Relaxed structures from a DFT study of Nb on Ir's site at the 1/2⟨110⟩ 60° dislocation in Ir (Fm-3m)

They can include metastable forms and reference structures, such as a clean host or a free molecule. Learned potentials proposed many of the starting structures, and made any amorphous part.

The defect in the dipole's cell (Ir629Nb), relaxed in PBEsol with the first 429 atoms held:
630
Lattice="41.2196 0 -0.6772 1.2199 26.5685 0.7014 0 0 8.1259" pbc="T T T"
Ir 34.02 0.874 -0.262
Ir 29.19 1.041 -0.292
Ir 24.336 1.26 -0.314
Ir 38.848 0.854 -0.192
Ir 35.643 3.057 -0.193
Ir 30.854 3.17 -0.224
Ir 26.027 3.374 -0.24
Ir 32.51 5.323 -0.163
Ir 27.737 5.492 -0.171
Ir 22.82 5.698 -0.175
Ir 40.429 3.069 -0.131
Ir 37.247 5.254 -0.142
Ir 34.148 7.5 -0.118
Ir 38.822 7.468 -0.115
Ir 29.502 7.641 -0.119
Ir 24.94 7.872 -0.109
Ir 20.484 8.04 -0.073
Ir 35.735 9.694 -0.085
Ir 40.367 9.702 -0.11
Ir 31.114 9.81 -0.072
Ir 26.536 10.019 -0.053
Ir 37.292 11.902 -0.063
Ir 38.824 14.131 -0.053
Ir 40.341 16.377 -0.074
Ir 41.806 18.627 -0.056
Ir 16.011 7.983 0.024
Ir 32.693 11.983 -0.032
Ir 28.119 12.183 -0.007
Ir 34.266 14.157 0.003
Ir 29.71 14.351 0.036
Ir 35.823 16.353 0.028
Ir 31.289 16.51 0.081
Ir 37.31 18.581 0.092
Ir 32.864 18.65 0.14
Ir 28.342 18.902 0.157
Ir 35.217 20.875 0.216
Ir 30.177 21.048 0.21
Ir 11.497 7.925 0.259
Ir 40.238 20.882 0.269
Ir 36.831 23.016 0.337
Ir 31.897 23.159 0.285
Ir 27.056 23.379 0.269
Ir 28.732 25.497 0.338
Ir 8.376 9.992 0.387
Ir 5.27 12.09 0.448
Ir 6.76 14.384 0.36
Ir 3.665 16.476 0.445
Ir 38.463 25.213 0.425
Ir 33.594 25.281 0.363
Ir 2.274 7.549 0.544
Ir 6.922 7.704 0.468
Ir 3.773 9.811 0.503
Ir 2.172 14.21 0.516
Ir 41.779 23.073 0.463
Ir 2.463 0.949 0.604
Ir 3.997 3.19 0.607
Ir 0.762 5.301 0.563
Ir 5.506 5.436 0.586
Ir 0.671 11.952 0.553
Ir 7.292 1.122 0.678
Ir 8.803 3.365 0.669
Ir 10.305 5.602 0.677
Ir 13.699 3.519 0.879
Ir 21.9 1.357 1.022
Ir 18.641 3.585 1.041
Ir 36.431 0.846 1.119
Ir 31.609 0.943 1.074
Ir 26.766 1.15 1.052
Ir 33.252 3.097 1.143
Ir 28.447 3.265 1.122
Ir 23.597 3.489 1.104
Ir 15.245 5.711 1.092
Ir 38.034 3.048 1.187
Ir 34.88 5.274 1.2
Ir 39.614 5.263 1.228
Ir 30.131 5.398 1.186
Ir 25.317 5.599 1.183
Ir 20.22 5.746 1.175
Ir 36.484 7.469 1.239
Ir 41.159 7.496 1.235
Ir 31.819 7.558 1.235
Ir 27.206 7.746 1.238
Ir 18.258 8.008 1.315
Ir 22.705 7.995 1.259
Ir 33.421 9.737 1.276
Ir 38.051 9.682 1.26
Ir 28.818 9.905 1.289
Ir 24.265 10.141 1.319
Ir 34.992 11.925 1.309
Ir 39.591 11.913 1.266
Ir 30.401 12.073 1.334
Ir 36.546 14.123 1.334
Ir 41.104 14.159 1.255
Ir 38.084 16.353 1.338
Ir 3.972 20.985 1.343
Ir 2.131 25.277 1.271
Ir 25.842 12.299 1.363
Ir 31.987 14.239 1.375
Ir 27.432 14.466 1.405
Ir 33.558 16.403 1.414
Ir 39.549 18.618 1.397
Ir 5.482 23.209 1.39
Ir 6.988 25.452 1.382
Ir 13.752 7.978 1.495
Ir 29.015 16.632 1.451
Ir 35.088 18.574 1.476
Ir 30.62 18.785 1.506
Ir 32.638 20.94 1.566
Ir 37.769 20.859 1.583
Ir 27.77 21.151 1.564
Ir 29.471 23.274 1.63
Ir 9.222 7.81 1.74
Ir 10.664 10.097 1.656
Ir 7.565 12.187 1.735
Ir 5.95 16.577 1.71
Ir 39.316 23.04 1.737
Ir 34.341 23.053 1.656
Ir 36.027 25.218 1.743
Ir 31.159 25.386 1.703
Ir 26.309 25.604 1.682
Ir 6.079 9.893 1.807
Ir 4.466 14.286 1.794
Ir 40.907 25.24 1.843
Ir 0.049 0.886 1.904
Ir 1.602 3.119 1.934
Ir 3.131 5.362 1.928
Ir 4.603 7.618 1.871
Ir 1.461 9.747 1.895
Ir 2.972 12.011 1.86
Ir 1.386 16.41 1.887
Ir 2.84 18.652 1.851
Ir 4.875 1.031 1.997
Ir 6.399 3.274 1.99
Ir 7.892 5.521 1.958
Ir 11.224 3.461 2.081
Ir 16.165 3.555 2.34
Ir 12.782 5.647 2.277
Ir 34.02 0.874 2.447
Ir 29.19 1.041 2.416
Ir 24.336 1.26 2.395
Ir 21.138 3.581 2.435
Ir 1.477 20.935 2.418
Ir 38.848 0.854 2.517
Ir 35.643 3.057 2.515
Ir 30.854 3.17 2.485
Ir 26.027 3.374 2.469
Ir 32.51 5.323 2.546
Ir 27.737 5.492 2.538
Ir 17.706 5.741 2.507
Ir 22.82 5.698 2.534
Ir 40.429 3.069 2.577
Ir 37.247 5.254 2.567
Ir 34.148 7.5 2.59
Ir 38.822 7.468 2.594
Ir 29.502 7.641 2.589
Ir 24.94 7.872 2.6
Ir 20.484 8.04 2.636
Ir 35.735 9.694 2.624
Ir 40.367 9.702 2.598
Ir 31.114 9.81 2.636
Ir 37.292 11.902 2.645
Ir 40.341 16.377 2.635
Ir 16.011 7.983 2.732
Ir 26.536 10.019 2.656
Ir 32.693 11.983 2.677
Ir 28.119 12.183 2.702
Ir 38.824 14.131 2.655
Ir 34.266 14.157 2.712
Ir 29.71 14.351 2.745
Ir 35.823 16.353 2.737
Ir 41.806 18.627 2.653
Ir 3.046 23.114 2.665
Ir 4.559 25.355 2.693
Ir 31.289 16.51 2.79
Ir 37.31 18.581 2.8
Ir 32.864 18.65 2.849
Ir 28.342 18.902 2.866
Ir 35.217 20.875 2.925
Ir 30.177 21.048 2.919
Ir 11.497 7.925 2.968
Ir 40.238 20.882 2.977
Ir 36.831 23.016 3.045
Ir 31.897 23.159 2.993
Ir 27.056 23.379 2.977
Ir 28.732 25.497 3.046
Ir 8.376 9.992 3.096
Ir 6.76 14.384 3.069
Ir 5.106 18.754 3.079
Ir 38.463 25.213 3.134
Ir 33.594 25.281 3.072
Ir 6.922 7.704 3.177
Ir 3.773 9.811 3.212
Ir 5.27 12.09 3.156
Ir 2.172 14.21 3.225
Ir 3.665 16.476 3.154
Ir 41.779 23.073 3.171
Ir 2.463 0.949 3.312
Ir 3.997 3.19 3.316
Ir 0.762 5.301 3.272
Ir 5.506 5.436 3.295
Ir 2.274 7.549 3.253
Ir 0.671 11.952 3.262
Ir 7.292 1.122 3.386
Ir 8.803 3.365 3.377
Ir 10.305 5.602 3.386
Ir 13.699 3.519 3.587
Ir 21.9 1.357 3.731
Ir 18.641 3.585 3.749
Ir 36.431 0.846 3.828
Ir 31.609 0.943 3.783
Ir 26.766 1.15 3.761
Ir 28.447 3.265 3.831
Ir 23.597 3.489 3.813
Ir 15.245 5.711 3.801
Ir 38.034 3.048 3.895
Ir 33.252 3.097 3.852
Ir 34.88 5.274 3.908
Ir 39.614 5.263 3.937
Ir 30.131 5.398 3.894
Ir 25.317 5.599 3.892
Ir 20.22 5.746 3.883
Ir 36.484 7.469 3.947
Ir 41.159 7.496 3.944
Ir 31.819 7.558 3.943
Ir 27.206 7.746 3.947
Ir 18.258 8.008 4.023
Ir 22.705 7.995 3.968
Ir 33.421 9.737 3.985
Ir 38.051 9.682 3.968
Ir 28.818 9.905 3.998
Ir 24.265 10.141 4.028
Ir 34.992 11.925 4.018
Ir 39.591 11.913 3.974
Ir 30.401 12.073 4.043
Ir 36.546 14.123 4.043
Ir 41.104 14.159 3.963
Ir 38.084 16.353 4.047
Ir 2.131 25.277 3.98
Ir 25.842 12.299 4.071
Ir 31.987 14.239 4.084
Ir 27.432 14.466 4.114
Ir 33.558 16.403 4.122
Ir 39.549 18.618 4.106
Ir 3.972 20.985 4.051
Ir 5.482 23.209 4.098
Ir 6.988 25.452 4.091
Ir 13.752 7.978 4.203
Ir 29.015 16.632 4.16
Ir 35.088 18.574 4.184
Ir 30.62 18.785 4.215
Ir 32.638 20.94 4.275
Ir 37.769 20.859 4.292
Ir 27.77 21.151 4.273
Ir 29.471 23.274 4.339
Ir 9.222 7.81 4.449
Ir 10.664 10.097 4.365
Ir 7.565 12.187 4.444
Ir 5.95 16.577 4.419
Ir 39.316 23.04 4.446
Ir 34.341 23.053 4.365
Ir 31.159 25.386 4.411
Ir 26.309 25.604 4.39
Ir 6.079 9.893 4.516
Ir 4.466 14.286 4.503
Ir 36.027 25.218 4.452
Ir 0.049 0.886 4.613
Ir 1.602 3.119 4.642
Ir 3.131 5.362 4.637
Ir 4.603 7.618 4.579
Ir 1.461 9.747 4.604
Ir 2.972 12.011 4.569
Ir 1.386 16.41 4.595
Ir 2.84 18.652 4.56
Ir 40.907 25.24 4.552
Ir 4.875 1.031 4.705
Ir 6.399 3.274 4.699
Ir 7.892 5.521 4.667
Ir 11.224 3.461 4.79
Ir 16.165 3.555 5.048
Ir 12.782 5.647 4.985
Ir 29.19 1.041 5.125
Ir 24.336 1.26 5.103
Ir 21.138 3.581 5.144
Ir 1.477 20.935 5.127
Ir 34.02 0.874 5.156
Ir 38.848 0.854 5.226
Ir 35.643 3.057 5.224
Ir 30.854 3.17 5.194
Ir 26.027 3.374 5.178
Ir 27.737 5.492 5.246
Ir 17.706 5.741 5.216
Ir 22.82 5.698 5.243
Ir 40.429 3.069 5.286
Ir 32.51 5.323 5.254
Ir 37.247 5.254 5.275
Ir 34.148 7.5 5.299
Ir 38.822 7.468 5.302
Ir 29.502 7.641 5.298
Ir 24.94 7.872 5.308
Ir 20.484 8.04 5.344
Ir 35.735 9.694 5.333
Ir 40.367 9.702 5.307
Ir 31.114 9.81 5.345
Ir 40.341 16.377 5.343
Ir 16.011 7.983 5.441
Ir 26.536 10.019 5.365
Ir 37.292 11.902 5.354
Ir 32.693 11.983 5.385
Ir 28.119 12.183 5.411
Ir 38.824 14.131 5.364
Ir 34.266 14.157 5.42
Ir 35.823 16.353 5.446
Ir 41.806 18.627 5.361
Ir 3.046 23.114 5.374
Ir 4.559 25.355 5.402
Ir 29.71 14.351 5.454
Ir 31.289 16.51 5.499
Ir 37.31 18.581 5.509
Ir 32.864 18.65 5.557
Ir 28.342 18.902 5.574
Ir 35.217 20.875 5.634
Ir 30.177 21.048 5.628
Ir 11.497 7.925 5.676
Ir 40.238 20.882 5.686
Ir 31.897 23.159 5.702
Ir 27.056 23.379 5.686
Ir 8.376 9.992 5.804
Ir 6.76 14.384 5.778
Ir 5.106 18.754 5.788
Ir 36.831 23.016 5.754
Ir 38.463 25.213 5.842
Ir 33.594 25.281 5.78
Ir 28.732 25.497 5.755
Ir 6.922 7.704 5.885
Ir 3.773 9.811 5.921
Ir 5.27 12.09 5.865
Ir 2.172 14.21 5.933
Ir 3.665 16.476 5.862
Ir 41.779 23.073 5.88
Ir 2.463 0.949 6.021
Ir 3.997 3.19 6.024
Ir 0.762 5.301 5.981
Ir 5.506 5.436 6.003
Ir 2.274 7.549 5.961
Ir 0.671 11.952 5.971
Ir 7.292 1.122 6.095
Ir 8.803 3.365 6.086
Ir 10.305 5.602 6.094
Ir 13.699 3.519 6.296
Ir 21.9 1.357 6.439
Ir 36.431 0.846 6.537
Ir 31.609 0.943 6.492
Ir 26.766 1.15 6.47
Ir 28.447 3.265 6.539
Ir 23.597 3.489 6.521
Ir 18.641 3.585 6.458
Ir 15.245 5.711 6.509
Ir 38.034 3.048 6.604
Ir 33.252 3.097 6.561
Ir 34.88 5.274 6.617
Ir 39.614 5.263 6.645
Ir 30.131 5.398 6.603
Ir 25.317 5.599 6.6
Ir 20.22 5.746 6.592
Ir 36.484 7.469 6.656
Ir 41.159 7.496 6.652
Ir 31.819 7.558 6.652
Ir 27.206 7.746 6.655
Ir 18.258 8.008 6.732
Ir 22.705 7.995 6.677
Ir 33.421 9.737 6.694
Ir 38.051 9.682 6.677
Ir 28.818 9.905 6.707
Ir 24.265 10.141 6.737
Ir 34.992 11.925 6.726
Ir 39.591 11.913 6.683
Ir 41.104 14.159 6.672
Ir 2.131 25.277 6.689
Ir 30.401 12.073 6.752
Ir 25.842 12.299 6.78
Ir 36.546 14.123 6.752
Ir 31.987 14.239 6.792
Ir 27.432 14.466 6.823
Ir 33.558 16.403 6.831
Ir 38.084 16.353 6.755
Ir 39.549 18.618 6.814
Ir 3.972 20.985 6.76
Ir 5.482 23.209 6.807
Ir 6.988 25.452 6.799
Ir 13.752 7.978 6.912
Ir 29.015 16.632 6.869
Ir 35.088 18.574 6.893
Ir 30.62 18.785 6.923
Ir 32.638 20.94 6.983
Ir 37.769 20.859 7.001
Ir 27.77 21.151 6.981
Ir 29.471 23.274 7.048
Ir 10.664 10.097 7.074
Ir 5.95 16.577 7.128
Ir 34.341 23.053 7.074
Ir 31.159 25.386 7.12
Ir 26.309 25.604 7.099
Ir 9.222 7.81 7.158
Ir 6.079 9.893 7.224
Ir 7.565 12.187 7.153
Ir 4.466 14.286 7.211
Ir 39.316 23.04 7.155
Ir 36.027 25.218 7.16
Ir 0.049 0.886 7.322
Ir 3.131 5.362 7.346
Ir 4.603 7.618 7.288
Ir 1.461 9.747 7.313
Ir 2.972 12.011 7.277
Ir 1.386 16.41 7.304
Ir 2.84 18.652 7.269
Ir 40.907 25.24 7.261
Ir 4.875 1.031 7.414
Ir 1.602 3.119 7.351
Ir 6.399 3.274 7.407
Ir 7.892 5.521 7.376
Ir 11.224 3.461 7.498
Ir 12.782 5.647 7.694
Ir 16.165 3.555 7.757
Ir 1.477 20.935 7.836
Ir 21.138 3.581 7.852
Ir 17.706 5.741 7.925
Ir 3.046 23.114 8.083
Ir 4.559 25.355 8.11
Ir 5.106 18.754 8.497
Ir 21.998 10.229 -0.011
Ir 23.565 12.402 0.024
Ir 17.474 10.242 0.074
Ir 19.006 12.481 0.069
Ir 25.146 14.569 0.064
Ir 15.954 14.685 0.14
Ir 20.556 14.694 0.09
Ir 26.729 16.739 0.107
Ir 22.121 16.885 0.12
Ir 12.946 10.178 0.213
Ir 14.444 12.431 0.158
Ir 11.351 14.57 0.23
Ir 23.718 19.074 0.158
Ir 25.385 21.241 0.206
Ir 9.858 12.287 0.305
Ir 23.893 25.695 0.314
Ir 12.146 1.304 0.774
Ir 17.029 1.388 0.948
Ir 19.733 10.259 1.378
Ir 21.285 12.467 1.399
Ir 22.852 14.648 1.431
Ir 15.215 10.217 1.49
Ir 16.725 12.463 1.462
Ir 13.652 14.638 1.535
Ir 18.259 14.681 1.453
Ir 24.43 16.826 1.469
Ir 15.173 16.896 1.513
Ir 19.802 16.921 1.479
Ir 12.014 19.035 1.526
Ir 26.037 19 1.512
Ir 16.706 19.132 1.533
Ir 21.407 19.121 1.5
Ir 8.785 21.143 1.482
Ir 13.538 21.285 1.502
Ir 18.269 21.349 1.531
Ir 10.289 23.389 1.457
Ir 15.069 23.546 1.502
Ir 11.817 25.631 1.455
Ir 12.153 12.372 1.579
Ir 9.053 14.482 1.645
Ir 10.543 16.766 1.584
Ir 7.398 18.868 1.625
Ir 23.01 21.308 1.555
Ir 24.654 23.469 1.613
Ir 19.866 23.556 1.581
Ir 16.654 25.746 1.566
Ir 21.483 25.749 1.647
Ir 9.719 1.218 2.072
Ir 14.584 1.355 2.225
Ir 19.47 1.399 2.348
Ir 21.997 10.229 2.698
Ir 23.564 12.402 2.733
Ir 17.474 10.244 2.783
Ir 19.006 12.479 2.779
Ir 25.147 14.57 2.773
Ir 15.953 14.683 2.848
Ir 20.549 14.696 2.8
Ir 26.728 16.74 2.816
Ir 17.488 16.917 2.85
Ir 22.117 16.891 2.829
Ir 6.395 21.055 2.807
Ir 11.167 21.219 2.849
Ir 7.887 23.302 2.781
Ir 12.689 23.464 2.838
Ir 9.406 25.545 2.773
Ir 12.945 10.176 2.921
Ir 14.445 12.428 2.865
Ir 11.348 14.57 2.937
Ir 12.856 16.839 2.897
Ir 9.706 18.96 2.925
Ir 14.365 19.095 2.873
Ir 19.051 19.142 2.864
Ir 23.72 19.074 2.87
Ir 25.383 21.241 2.915
Ir 15.902 21.339 2.871
Ir 20.639 21.343 2.899
Ir 17.474 23.556 2.905
Ir 14.231 25.705 2.859
Ir 9.858 12.286 3.013
Ir 8.243 16.679 2.994
Ir 22.261 23.53 2.952
Ir 23.895 25.696 3.022
Ir 19.069 25.765 2.969
Ir 12.145 1.306 3.484
Ir 17.029 1.387 3.657
Ir 19.733 10.257 4.088
Ir 21.285 12.468 4.106
Ir 22.851 14.649 4.139
Ir 15.216 10.218 4.199
Ir 16.726 12.47 4.17
Ir 13.639 14.613 4.243
Ir 18.252 14.703 4.173
Ir 24.428 16.827 4.177
Ir 15.169 16.89 4.221
Ir 19.802 16.922 4.19
Ir 12.035 19.034 4.244
Ir 26.039 19.001 4.222
Nb 16.709 19.134 4.217
Ir 21.385 19.122 4.22
Ir 8.787 21.142 4.19
Ir 13.538 21.285 4.213
Ir 18.273 21.356 4.239
Ir 10.29 23.388 4.165
Ir 15.08 23.526 4.222
Ir 11.819 25.63 4.163
Ir 12.153 12.371 4.288
Ir 10.547 16.769 4.293
Ir 7.396 18.868 4.335
Ir 23.005 21.306 4.263
Ir 24.653 23.468 4.322
Ir 19.888 23.58 4.291
Ir 16.652 25.742 4.274
Ir 9.053 14.483 4.354
Ir 21.484 25.75 4.356
Ir 9.719 1.218 4.78
Ir 14.584 1.355 4.933
Ir 19.469 1.399 5.057
Ir 21.997 10.229 5.406
Ir 23.564 12.402 5.441
Ir 17.474 10.244 5.491
Ir 19.006 12.479 5.484
Ir 25.147 14.57 5.481
Ir 20.549 14.696 5.508
Ir 26.728 16.74 5.525
Ir 22.117 16.891 5.537
Ir 6.395 21.055 5.516
Ir 7.887 23.302 5.489
Ir 12.689 23.464 5.546
Ir 9.407 25.545 5.481
Ir 12.945 10.176 5.63
Ir 14.445 12.428 5.577
Ir 11.349 14.57 5.649
Ir 15.953 14.684 5.555
Ir 12.856 16.84 5.604
Ir 17.488 16.917 5.555
Ir 9.706 18.96 5.629
Ir 14.366 19.095 5.578
Ir 19.052 19.142 5.571
Ir 23.72 19.074 5.573
Ir 11.167 21.219 5.558
Ir 25.383 21.241 5.623
Ir 15.902 21.34 5.579
Ir 20.638 21.343 5.607
Ir 17.474 23.555 5.612
Ir 14.23 25.705 5.563
Ir 9.858 12.286 5.722
Ir 8.242 16.679 5.702
Ir 22.261 23.53 5.664
Ir 23.895 25.696 5.731
Ir 19.069 25.765 5.68
Ir 12.146 1.304 6.194
Ir 17.029 1.388 6.366
Ir 19.733 10.259 6.798
Ir 21.286 12.467 6.814
Ir 22.852 14.649 6.846
Ir 15.215 10.217 6.908
Ir 16.725 12.463 6.879
Ir 13.653 14.637 6.949
Ir 18.257 14.681 6.891
Ir 24.43 16.826 6.885
Ir 15.173 16.896 6.929
Ir 19.802 16.922 6.903
Ir 26.037 19.001 6.932
Ir 16.708 19.131 6.903
Ir 21.407 19.122 6.938
Ir 8.785 21.143 6.897
Ir 13.538 21.285 6.925
Ir 18.269 21.349 6.947
Ir 10.289 23.389 6.873
Ir 15.07 23.546 6.941
Ir 11.817 25.632 6.871
Ir 12.153 12.372 6.997
Ir 10.544 16.766 7.001
Ir 7.398 18.868 7.045
Ir 12.013 19.034 6.964
Ir 23.01 21.308 6.972
Ir 24.654 23.469 7.031
Ir 19.866 23.556 6.995
Ir 16.654 25.746 6.982
Ir 9.053 14.483 7.063
Ir 21.483 25.749 7.065
Ir 9.717 1.218 7.489
Ir 14.583 1.356 7.642
Ir 19.468 1.398 7.765
Ir 6.393 21.056 8.224
Ir 7.887 23.302 8.198
Ir 9.406 25.544 8.19
Ir 12.858 16.843 8.314
Ir 17.488 16.922 8.266
Ir 9.708 18.96 8.34
Ir 14.371 19.096 8.288
Ir 19.045 19.14 8.28
Ir 11.162 21.224 8.266
Ir 15.902 21.333 8.287
Ir 20.636 21.341 8.316
Ir 12.682 23.466 8.254
Ir 17.472 23.552 8.321
Ir 14.232 25.703 8.274
Ir 8.241 16.678 8.411
Ir 22.259 23.529 8.371
Ir 19.069 25.762 8.387

The defect in the perfect supercell (Ir242Nb), relaxed in PBEsol with the first 39 atoms held:
243
Lattice="21.1117 0 1.3543 11.7287 19.9043 1.3543 0 0 8.1259" pbc="T T T"
Ir 7.037 6.635 1.354
Ir 8.601 8.846 1.354
Ir 7.819 4.423 2.709
Ir 9.383 6.635 2.709
Ir 6.255 8.846 2.709
Ir 10.947 8.846 2.709
Ir 17.202 11.058 2.709
Ir 21.894 11.058 2.709
Ir 18.766 13.27 2.709
Ir 20.33 15.481 2.709
Ir 7.037 6.635 4.063
Ir 8.601 8.846 4.063
Ir 19.548 11.058 4.063
Ir 24.239 11.058 4.063
Ir 21.112 13.27 4.063
Ir 7.819 4.423 5.417
Ir 9.383 6.635 5.417
Ir 6.255 8.846 5.417
Ir 10.947 8.846 5.417
Ir 17.202 11.058 5.417
Ir 21.894 11.058 5.417
Ir 18.766 13.27 5.417
Ir 20.33 15.481 5.417
Ir 7.037 6.635 6.772
Ir 8.601 8.846 6.772
Ir 19.548 11.058 6.772
Ir 24.239 11.058 6.772
Ir 21.112 13.27 6.772
Ir 7.819 4.423 8.126
Ir 9.383 6.635 8.126
Ir 6.255 8.846 8.126
Ir 10.947 8.846 8.126
Ir 17.202 11.058 8.126
Ir 21.894 11.058 8.126
Ir 18.766 13.27 8.126
Ir 20.33 15.481 8.126
Ir 19.548 11.058 9.48
Ir 24.239 11.058 9.48
Ir 21.112 13.27 9.48
Ir 2.37 -0.001 1.365
Ir 7.036 0 1.355
Ir 11.724 -0.001 1.353
Ir 16.413 -0.001 1.353
Ir 3.912 2.214 1.354
Ir 8.601 2.211 1.354
Ir 13.294 2.21 1.354
Ir 17.98 2.216 1.353
Ir 5.475 4.425 1.354
Ir 10.164 4.423 1.354
Ir 14.857 4.423 1.354
Ir 11.728 6.635 1.354
Ir 16.418 6.64 1.352
Ir 13.293 8.845 1.354
Ir 10.164 11.056 1.354
Ir 14.855 11.06 1.354
Ir 11.73 13.264 1.353
Ir 13.291 15.481 1.354
Ir 0 -0.002 2.71
Ir 4.695 0 2.709
Ir 9.383 0 2.71
Ir 14.049 0 2.72
Ir 18.767 0.001 2.684
Ir 1.562 2.208 2.708
Ir 6.258 2.213 2.708
Ir 10.944 2.213 2.708
Ir 15.639 2.21 2.712
Ir 20.327 2.208 2.707
Ir 3.128 4.423 2.708
Ir 12.509 4.425 2.708
Ir 17.192 4.447 2.72
Ir 21.892 4.422 2.707
Ir 4.692 6.635 2.709
Ir 14.073 6.636 2.708
Ir 18.767 6.638 2.708
Ir 23.457 6.635 2.709
Ir 15.638 8.847 2.71
Ir 20.33 8.848 2.709
Ir 25.021 8.846 2.709
Ir 7.818 11.056 2.709
Ir 12.51 11.058 2.71
Ir 26.584 11.056 2.709
Ir 9.381 13.265 2.708
Ir 14.076 13.268 2.708
Ir 23.456 13.268 2.709
Ir 28.149 13.266 2.711
Ir 10.955 15.457 2.72
Ir 15.64 15.48 2.708
Ir 25.018 15.48 2.71
Ir 29.713 15.48 2.709
Ir 12.509 17.693 2.712
Ir 17.205 17.692 2.708
Ir 21.893 17.692 2.709
Ir 26.585 17.693 2.709
Ir 31.279 17.686 2.708
Ir 2.371 -0.001 4.052
Ir 7.038 0 4.062
Ir 11.725 0 4.063
Ir 16.42 0.002 4.062
Ir 3.912 2.214 4.062
Ir 8.6 2.213 4.063
Ir 13.289 2.216 4.062
Ir 17.982 2.211 4.063
Ir 5.475 4.424 4.063
Ir 10.164 4.424 4.063
Ir 14.851 4.425 4.063
Ir 19.545 4.421 4.063
Ir 11.727 6.636 4.063
Ir 16.419 6.638 4.063
Ir 21.111 6.636 4.062
Ir 13.291 8.847 4.063
Ir 17.985 8.85 4.063
Ir 22.676 8.847 4.063
Ir 10.164 11.054 4.063
Ir 14.858 11.057 4.063
Ir 11.73 13.266 4.063
Ir 16.422 13.269 4.063
Ir 25.803 13.269 4.064
Ir 13.298 15.479 4.063
Ir 17.984 15.48 4.063
Ir 22.674 15.48 4.063
Ir 27.368 15.482 4.062
Ir 14.86 17.688 4.064
Ir 19.548 17.691 4.063
Ir 24.237 17.69 4.064
Ir 28.933 17.697 4.064
Ir 0.007 0 5.419
Ir 4.696 0.001 5.419
Ir 9.384 0 5.417
Ir 14.05 0.001 5.407
Ir 18.764 -0.001 5.442
Ir 1.564 2.211 5.418
Ir 6.256 2.213 5.417
Ir 10.944 2.212 5.418
Ir 15.64 2.211 5.414
Ir 20.327 2.207 5.416
Ir 3.131 4.424 5.416
Ir 12.509 4.424 5.418
Ir 17.194 4.447 5.406
Ir 21.892 4.422 5.419
Ir 4.693 6.636 5.417
Ir 14.073 6.636 5.418
Ir 18.767 6.639 5.418
Ir 23.457 6.635 5.416
Ir 15.638 8.846 5.416
Ir 20.331 8.848 5.417
Ir 25.021 8.846 5.417
Ir 7.818 11.056 5.417
Ir 12.51 11.058 5.417
Ir 26.585 11.057 5.418
Ir 9.382 13.266 5.418
Ir 14.076 13.268 5.418
Ir 23.457 13.269 5.417
Ir 28.149 13.269 5.418
Ir 10.956 15.458 5.407
Ir 15.64 15.48 5.419
Ir 25.021 15.481 5.418
Ir 29.715 15.483 5.418
Ir 12.51 17.694 5.415
Ir 17.205 17.691 5.418
Ir 21.891 17.691 5.418
Ir 26.587 17.695 5.419
Ir 31.279 17.693 5.418
Ir 2.349 0 6.771
Ir 7.037 0 6.772
Ir 11.725 0 6.774
Ir 16.414 0 6.773
Ir 3.908 2.212 6.771
Ir 8.601 2.211 6.771
Ir 13.294 2.21 6.771
Ir 17.982 2.218 6.772
Ir 5.474 4.424 6.771
Ir 10.164 4.423 6.772
Ir 14.857 4.423 6.772
Ir 19.547 4.423 6.772
Ir 11.729 6.635 6.772
Ir 16.419 6.64 6.773
Ir 21.111 6.638 6.77
Ir 13.293 8.845 6.772
Ir 17.985 8.848 6.772
Ir 22.677 8.848 6.771
Ir 10.164 11.056 6.772
Ir 14.856 11.059 6.772
Ir 11.731 13.264 6.774
Ir 16.421 13.269 6.772
Ir 25.803 13.269 6.772
Ir 13.291 15.482 6.772
Ir 17.985 15.481 6.772
Ir 22.674 15.48 6.772
Ir 27.368 15.483 6.774
Ir 14.855 17.694 6.772
Ir 19.548 17.693 6.772
Ir 24.237 17.69 6.772
Ir 28.934 17.697 6.774
Ir 0.005 0 8.124
Ir 4.695 0 8.124
Ir 9.383 0 8.125
Ir 14.072 0 8.127
Nb 18.766 0 8.126
Ir 1.564 2.211 8.124
Ir 6.256 2.212 8.125
Ir 10.946 2.212 8.126
Ir 15.639 2.211 8.125
Ir 20.331 2.213 8.124
Ir 3.13 4.424 8.127
Ir 12.51 4.423 8.126
Ir 17.202 4.426 8.126
Ir 21.909 4.445 8.125
Ir 4.693 6.636 8.126
Ir 14.074 6.634 8.126
Ir 18.766 6.634 8.125
Ir 23.458 6.636 8.125
Ir 15.638 8.849 8.126
Ir 20.33 8.848 8.126
Ir 25.02 8.845 8.126
Ir 7.818 11.057 8.126
Ir 12.511 11.055 8.126
Ir 26.586 11.058 8.126
Ir 9.383 13.271 8.127
Ir 14.075 13.27 8.126
Ir 23.456 13.268 8.126
Ir 28.15 13.267 8.125
Ir 10.947 15.478 8.127
Ir 15.639 15.482 8.126
Ir 25.019 15.48 8.125
Ir 29.714 15.48 8.127
Ir 12.51 17.693 8.127
Ir 17.203 17.692 8.126
Ir 21.893 17.692 8.127
Ir 26.585 17.693 8.128
Ir 31.28 17.688 8.127
Ir 19.547 4.424 9.479
Ir 21.11 6.637 9.481
Ir 17.985 8.848 9.48
Ir 22.674 8.846 9.48
Ir 16.421 13.269 9.48
Ir 25.802 13.268 9.481
Ir 17.985 15.481 9.48
Ir 22.675 15.481 9.481
Ir 27.352 15.459 9.481
Ir 14.855 17.694 9.481
Ir 19.548 17.693 9.481
Ir 24.241 17.692 9.481
Ir 28.93 17.691 9.482
